Relaxed structures: P4/nmm LaOCl(001) on I4/mmm Dy2O2Te(103)

4 cells of LaOCl(001) on 2 of Dy2O2Te(103), with [100] along [010]; the film is strained by +3.8% and −4.9% in the plane and +0.9% along its normal. The learned potential PET-MAD placed the film on the substrate, for up to three pairs of terminations. DFT then relaxed up to 6 Å on each side of the interface, with the rest of the substrate held and the rest of the film rigid, and the same atoms of each slab alone.

The interface (24 Cl, 32 Dy, 24 La, 56 O and 16 Te atoms), relaxed in r2SCAN+rVV10:
152
Lattice="3.8985 0 0 0 17.0228 0 0 0 56" pbc="T T F"
O 1.951 6.576 6.936
O 0.001 15.087 6.936
Te 3.891 1.752 7.596
Te 1.942 10.263 7.596
Dy 1.947 4.472 7.718
Dy 3.896 7.363 7.653
Dy 3.897 12.984 7.718
Dy 1.946 15.874 7.653
O 3.898 5.288 8.378
O 1.948 13.799 8.378
O 1.949 4.005 9.836
O 0 12.516 9.836
Dy 1.948 1.834 10.399
Te 1.951 7.575 10.439
Dy 3.897 10.346 10.399
Te 0.002 16.087 10.439
Dy 3.897 4.767 10.581
Dy 1.948 13.278 10.581
O 0 2.636 11.189
O 1.949 11.148 11.189
O 1.949 1.295 12.591
O 0 9.806 12.591
Dy 0 2.084 13.336
Te 1.949 4.881 13.299
Dy 0 7.679 13.261
Dy 1.949 10.595 13.336
Te 0 13.392 13.299
Dy 1.949 16.19 13.261
O 1.949 8.467 14.007
O 0 16.979 14.007
O 0 7.128 15.423
O 1.949 15.639 15.423
Te 1.949 2.203 16.131
Dy 0 5 16.094
Te 0 10.714 16.131
Dy 1.949 13.511 16.094
Dy 1.949 7.917 16.169
Dy 0 16.428 16.169
O 1.949 5.789 16.84
O 0 14.3 16.84
O 0 4.449 18.256
O 1.949 12.961 18.256
Dy 0 2.321 18.927
Dy 1.949 10.833 18.927
Dy 1.949 5.238 19.002
Te 0 8.036 18.964
Dy 0 13.749 19.002
Te 1.949 16.547 18.964
O 1.949 3.11 19.672
O 0 11.621 19.672
O 0 1.771 21.089
O 1.949 10.282 21.089
Dy 1.949 2.559 21.834
Te 0 5.357 21.797
Dy 1.949 8.154 21.759
Dy 0 11.071 21.834
Te 1.949 13.868 21.797
Dy 0 16.666 21.759
O 1.949 0.432 22.505
O 0 8.943 22.505
O 1.912 7.598 23.917
O 0.038 16.108 23.916
Dy 1.848 5.461 24.547
Dy 0.102 13.972 24.547
Te 0.023 2.672 24.666
Dy 3.863 8.391 24.679
Te 1.927 11.184 24.667
Dy 1.985 16.902 24.679
O 3.806 6.238 25.282
O 2.042 14.749 25.283
O 1.748 4.925 26.745
O 0.203 13.436 26.745
Dy 3.692 5.732 27.421
Dy 2.157 14.243 27.422
Te 3.455 0.083 27.509
Dy 1.625 2.846 27.525
Te 2.395 8.595 27.511
Dy 0.326 11.357 27.527
O 3.546 3.683 28.337
O 2.303 12.194 28.341
Cl 1.061 6.048 29.906
Cl 0.887 14.56 29.906
Cl 1.215 1.853 30.079
Cl 0.735 10.363 30.079
La 3.045 3.923 31.23
La 2.802 12.434 31.229
La 2.875 8.221 31.254
La 2.972 16.733 31.254
O 2.948 6.079 32.435
O 2.899 14.591 32.434
O 3.006 1.816 32.502
O 1.047 3.954 32.507
O 0.94 8.2 32.494
O 2.841 10.328 32.502
O 0.901 12.465 32.505
O 1.008 16.712 32.494
La 1.04 1.826 33.733
La 0.995 6.069 33.699
La 0.908 10.338 33.732
La 0.954 14.58 33.698
Cl 2.924 3.948 35.059
Cl 2.924 8.204 35.059
Cl 2.924 12.46 35.059
Cl 2.924 16.715 35.059
Cl 0.975 1.821 36.867
Cl 0.975 6.076 36.867
Cl 0.975 10.332 36.867
Cl 0.975 14.588 36.867
La 2.924 3.949 38.208
La 2.924 8.205 38.208
La 2.924 12.461 38.208
La 2.924 16.716 38.208
O 2.924 1.821 39.419
O 2.924 6.077 39.419
O 2.924 10.333 39.419
O 2.924 14.588 39.419
O 0.974 3.949 39.46
O 0.974 8.205 39.46
O 0.974 12.461 39.46
O 0.974 16.716 39.46
La 0.974 1.821 40.672
La 0.974 6.077 40.672
La 0.974 10.333 40.672
La 0.974 14.588 40.672
Cl 2.924 3.948 42.013
Cl 2.924 8.204 42.013
Cl 2.924 12.46 42.013
Cl 2.924 16.715 42.013
Cl 0.975 1.821 43.821
Cl 0.975 6.076 43.821
Cl 0.975 10.332 43.821
Cl 0.975 14.588 43.821
La 2.926 3.951 45.175
La 2.926 8.207 45.175
La 2.926 12.462 45.175
La 2.926 16.718 45.175
O 2.926 1.821 46.386
O 0.978 3.95 46.42
O 2.926 6.077 46.386
O 0.978 8.206 46.42
O 2.926 10.333 46.386
O 0.978 12.461 46.42
O 2.926 14.588 46.386
O 0.978 16.717 46.42
La 0.975 1.819 47.634
La 0.975 6.075 47.634
La 0.975 10.331 47.634
La 0.975 14.586 47.634
Cl 2.92 3.949 49.052
Cl 2.92 8.204 49.052
Cl 2.92 12.46 49.052
Cl 2.92 16.716 49.052

The strained slab of P4/nmm LaOCl(001) alone (24 Cl, 24 La and 24 O atoms), relaxed in r2SCAN+rVV10:
72
Lattice="3.8985 0 0 0 17.0228 0 0 0 33.6" pbc="T T F"
Cl 0.972 1.816 7.211
Cl 0.972 6.072 7.211
Cl 0.972 10.327 7.211
Cl 0.972 14.583 7.211
La 2.921 3.945 8.616
La 2.921 8.2 8.616
La 2.921 12.456 8.616
La 2.921 16.712 8.616
O 2.922 1.817 9.831
O 2.922 6.072 9.831
O 2.922 10.328 9.831
O 2.922 14.584 9.831
O 0.973 3.944 9.864
O 0.973 8.2 9.864
O 0.973 12.456 9.864
O 0.973 16.712 9.864
La 0.972 1.817 11.079
La 0.972 6.073 11.079
La 0.972 10.328 11.079
La 0.972 14.584 11.079
Cl 2.921 3.944 12.421
Cl 2.921 8.2 12.421
Cl 2.921 12.455 12.421
Cl 2.921 16.711 12.421
Cl 0.972 1.816 14.229
Cl 0.972 6.072 14.229
Cl 0.972 10.328 14.229
Cl 0.972 14.583 14.229
La 2.921 3.945 15.57
La 2.921 8.201 15.57
La 2.921 12.457 15.57
La 2.921 16.712 15.57
O 2.921 1.817 16.782
O 0.972 3.945 16.822
O 2.921 6.073 16.782
O 0.972 8.201 16.822
O 2.921 10.329 16.782
O 0.972 12.456 16.822
O 2.921 14.584 16.782
O 0.972 16.712 16.822
La 0.972 1.817 18.034
La 0.972 6.073 18.034
La 0.972 10.328 18.034
La 0.972 14.584 18.034
Cl 2.921 3.944 19.375
Cl 2.921 8.2 19.375
Cl 2.921 12.455 19.375
Cl 2.921 16.711 19.375
Cl 0.972 1.816 21.183
Cl 0.972 6.072 21.183
Cl 0.972 10.328 21.183
Cl 0.972 14.583 21.183
La 2.924 3.947 22.537
La 2.924 8.202 22.537
La 2.924 12.458 22.537
La 2.924 16.714 22.537
O 2.924 1.817 23.749
O 2.924 6.073 23.749
O 2.924 10.328 23.749
O 2.924 14.584 23.749
O 0.976 3.946 23.783
O 0.976 8.201 23.783
O 0.976 12.457 23.783
O 0.976 16.713 23.783
La 0.973 1.815 24.996
La 0.973 6.071 24.996
La 0.973 10.326 24.996
La 0.973 14.582 24.996
Cl 2.917 3.944 26.415
Cl 2.917 8.2 26.415
Cl 2.917 12.456 26.415
Cl 2.917 16.711 26.415
